Relaxed surfaces of Ca2Rh12As7 (P-6)

Miller indices refer to the conventional cell with roughly a = 10.0 Å, c = 3.9 Å. A slab's termination, or an adsorbate's site, needn't be the most stable one. Unless it was free, the lattice is the bulk crystal's, which may come from another functional.

A (31-40) slab (35 As, 10 Ca and 60 Rh atoms), relaxed in r2SCAN+rVV10 with the first 41 atoms held:
105
Lattice="3.8486 0 0 0 35.6781 0 0 0 28.0082" pbc="T T F"
As 0 15.095 11.783
Rh 1.924 4.814 12.087
Rh 1.924 17.227 12.235
Rh 1.924 10.997 12.264
As 1.924 2.389 12.371
Rh 0 7.043 12.41
As 1.924 8.589 12.37
Ca 0 0 12.576
Rh 1.924 27.165 12.715
Rh 1.924 33.194 12.748
As 1.924 24.701 12.986
As 0 31.532 12.953
Rh 0 23.05 13.176
Rh 0 29.122 13.223
Rh 1.924 13.637 13.404
Ca 1.924 20.584 13.368
As 0 18.214 13.55
As 0 12.005 13.601
Rh 0 3.197 13.69
Rh 0 9.579 13.705
Rh 0 15.833 14.004
As 0 5.489 14.16
Rh 1.924 30.887 14.464
Rh 1.924 1.391 14.64
Rh 1.924 7.622 14.612
As 1.924 28.461 14.747
As 1.924 34.661 14.747
Rh 0 33.115 14.787
Ca 0 26.072 14.952
Rh 1.924 17.559 15.092
Rh 1.924 23.589 15.125
As 0 21.926 15.329
As 1.924 15.095 15.363
Rh 0 13.444 15.553
Rh 0 19.516 15.599
Ca 1.924 10.978 15.745
Rh 1.924 4.031 15.781
As 0 8.608 15.927
As 0 2.4 15.978
Rh 0 29.269 16.066
Rh 0 35.651 16.081
As 1.924 27.71 7.662
Rh 1.924 30.107 7.723
Rh 0 26.253 7.834
As 0 31.29 8.552
As 0 1.663 8.942
Rh 1.924 32.723 8.854
Rh 0 22.251 9.029
Rh 0 28.734 8.999
As 0 24.527 9.448
Rh 0 34.961 9.385
Rh 1.924 26.819 9.914
As 1.924 12.176 9.98
As 1.924 18.225 9.964
Rh 0 16.728 10.07
Rh 1.924 20.648 10.108
Ca 0 9.64 10.218
Rh 1.924 1.129 10.273
As 0 5.5 10.525
Rh 1.924 7.076 10.456
Rh 1.924 14.573 10.525
As 1.924 34.325 10.619
Rh 1.924 23.519 10.836
Rh 0 32.595 10.83
Rh 0 3.092 10.867
Ca 1.924 30.236 10.856
As 0 27.816 11.194
Rh 0 12.705 11.3
Rh 0 19.13 11.342
As 0 21.587 11.258
Rh 0 25.442 11.658
Rh 0 6.193 16.362
As 0 31.566 16.568
Rh 1.924 21.276 16.802
Rh 1.924 33.652 16.922
Rh 1.924 27.516 17.043
Rh 0 23.545 17.084
As 1.924 18.864 17.189
As 1.924 25.075 17.173
Ca 0 16.416 17.349
Rh 1.924 7.836 17.446
Rh 1.924 13.965 17.426
As 1.924 5.416 17.76
Rh 0 3.812 17.923
As 0 12.595 17.922
Rh 0 9.639 18.132
Rh 1.924 30.181 18.104
Ca 1.924 1.327 18.177
Rh 0 19.813 18.321
As 0 28.467 18.347
As 0 34.597 18.286
Rh 0 26.022 18.413
Rh 1.924 11.485 18.702
Rh 0 32.26 18.787
As 0 22.109 19.003
Rh 1.924 23.568 19.059
As 1.924 9.185 19.516
Ca 0 6.841 19.643
Rh 1.924 4.066 19.801
Rh 1.924 34.026 19.772
Rh 0 0.276 20.199
As 0 2.697 20.176
Rh 0 29.902 20.209
As 1.924 31.56 20.169
Ca 1.924 27.282 20.304

A (10-11) slab (21 As, 6 Ca and 36 Rh atoms), relaxed in r2SCAN+rVV10 with the first 21 atoms held:
63
Lattice="9.8953 0 0 4.9477 9.3942 0 0 0 24.9674" pbc="T T F"
Ca 9.895 1.577 11.021
Rh 13.038 6.087 11.105
Rh 6.909 5.839 11.216
As 5.78 1.002 11.279
Rh 3.376 0.713 11.409
Rh 10.75 4.498 11.818
As 8.387 4.065 12.013
Rh 12.335 8.736 12.025
Rh 5.131 7.887 12.406
As 7.551 8.007 12.352
Rh 4.791 2.987 12.497
As 2.368 2.707 12.623
As 11.408 6.692 12.942
Rh 7.443 1.973 12.952
Rh 9.027 6.252 13.14
As 4.948 5.759 13.361
Rh 1.598 0.624 13.558
As 9.036 0.323 13.693
Rh 2.835 4.84 13.774
Rh 6.876 4.55 13.904
Ca 9.895 9.153 13.947
Ca 4.941 9.247 7.582
As 10.769 8.829 7.797
Rh 6.525 4.195 8.13
Rh 3.561 4.542 8.081
Rh 8.455 8.514 8.111
As 8.302 2.522 8.395
Rh 10.696 2.8 8.474
Rh 12.349 7.178 8.551
As 7.498 6.394 8.69
Rh 5.123 6.45 8.94
As 2.411 1.114 8.973
Rh 4.816 1.466 9.068
Rh 7.421 0.435 9.343
As 11.37 5.053 9.276
Rh 8.981 4.639 9.62
As 4.959 4.333 10.055
Rh 6.575 8.468 10.071
As 13.948 8.184 10.18
Rh 2.842 3.247 10.313
Rh 6.887 2.953 10.449
Ca 9.897 7.498 10.402
Ca 9.912 3.191 14.554
Rh 13.094 7.645 14.611
Rh 6.848 7.358 14.715
As 5.815 2.571 14.804
Rh 3.399 2.323 14.913
Rh 10.777 6.146 15.285
Rh 7.365 0.838 15.585
As 8.46 5.657 15.595
Rh 0.184 0.004 15.887
Rh 4.797 4.687 15.853
As 2.589 0.275 15.958
As 2.419 4.322 16.217
Rh 7.478 3.467 16.378
Rh 9.007 7.919 16.498
As 5.024 7.117 16.551
As 11.335 8.285 16.588
Rh 1.483 2.236 16.885
Rh 12.775 6.46 17.121
As 9.028 1.877 17.173
Rh 6.851 5.914 17.26
Ca 4.922 1.641 17.399
